Relaxed structures: GaAs0.4375Sb0.5625/In0.1875Al0.0625Ga0.75As0.5Sb0.5 on InP(001)

Each layer is strained to the substrate's lattice, and an alloy is one quasirandom cell.

A superlattice of the two layers (Al2As21Ga41In5Sb27), relaxed in r2SCAN:
96
Lattice="8.3226 0 0 0 8.3226 0 0 0 35.8557" pbc="T T T"
Ga 4.173 4.229 0.574
Ga 8.294 4.162 0.605
Ga 4.058 8.271 0.749
Ga 0.106 8.318 0.795
Sb 2.074 4.16 2.124
As 2.085 0.005 2.222
Sb 6.242 0.001 2.236
Sb 6.236 4.16 2.199
Ga 2.076 6.314 3.604
Ga 2.033 2.015 3.655
Ga 6.321 2.084 3.808
Ga 6.243 6.236 3.77
As 0.07 2.069 5.163
Sb 4.12 2.071 5.243
Sb 0.058 6.247 5.235
Sb 4.1 6.25 5.244
Ga 0.102 0.119 6.673
Ga 0.112 4.037 6.657
Ga 4.052 0.001 6.814
Ga 4.04 4.158 6.793
As 2.034 0.033 8.2
Sb 6.279 0.036 8.189
As 2.034 4.124 8.19
Sb 6.276 4.127 8.18
Ga 1.984 6.234 9.518
Ga 2.066 2.086 9.611
Ga 6.369 6.247 9.69
Ga 6.245 2.076 9.787
As 4.108 2.075 11.049
As 0.047 2.082 11.058
As 0.068 6.244 11.06
Sb 4.127 6.238 11.064
Ga 0.1 0.008 12.422
Ga 0.046 4.158 12.412
Ga 4.051 0.115 12.521
Ga 4.134 4.036 12.51
Sb 6.271 0.041 13.925
As 2.04 0.056 13.928
Sb 6.283 4.108 13.999
Sb 2.055 4.129 14.063
Ga 2.086 6.408 15.371
Ga 1.965 1.932 15.521
Ga 6.228 6.269 15.45
Ga 6.386 2.033 15.604
Sb 0.021 6.345 16.947
Sb 4.149 1.957 16.982
Sb 4.133 6.368 16.979
As 0.039 1.948 17.059
In 0.093 4.104 18.543
Ga 8.322 0.03 18.605
In 4.057 4.16 18.591
Ga 4.167 0.007 18.697
As 2.054 0.005 20.027
As 6.269 0.004 20.042
As 2.066 4.188 20.235
Sb 6.245 4.169 20.241
Al 2.061 2.048 21.434
Ga 2.098 6.314 21.513
Ga 6.272 1.919 21.576
Ga 6.197 6.413 21.606
As 4.118 6.404 22.928
Sb 4.127 1.958 23.019
Sb 0.045 2.037 23.124
Sb 0.018 6.291 23.128
In 4.167 4.305 24.465
Ga 8.317 4.16 24.648
Ga 4.053 8.21 24.586
Ga 0.117 0.002 24.741
As 2.129 8.273 26.12
Sb 6.204 8.286 26.099
Sb 2.053 4.181 26.232
Sb 6.268 4.196 26.25
Ga 2.17 1.919 27.583
Ga 6.128 2.02 27.683
Ga 2.078 6.379 27.681
Ga 6.255 6.308 27.782
As 4.118 1.943 29.075
Sb 0.019 1.956 29.104
As 0.034 6.395 29.096
As 4.136 6.362 29.067
In 4.079 4.158 30.478
In 0.105 4.283 30.601
Ga 4.15 8.301 30.576
Ga 0.006 8.221 30.713
As 2.124 8.28 32.032
As 6.195 8.268 32.02
As 2.138 4.209 32.203
Sb 6.208 4.186 32.212
Al 2.091 2.049 33.375
Ga 6.239 1.905 33.495
Ga 2.194 6.291 33.542
Ga 6.103 6.393 33.624
Sb 0.032 2.008 35.001
Sb 4.134 2.022 35.01
Sb 0.011 6.311 35.009
As 4.125 6.312 35.09
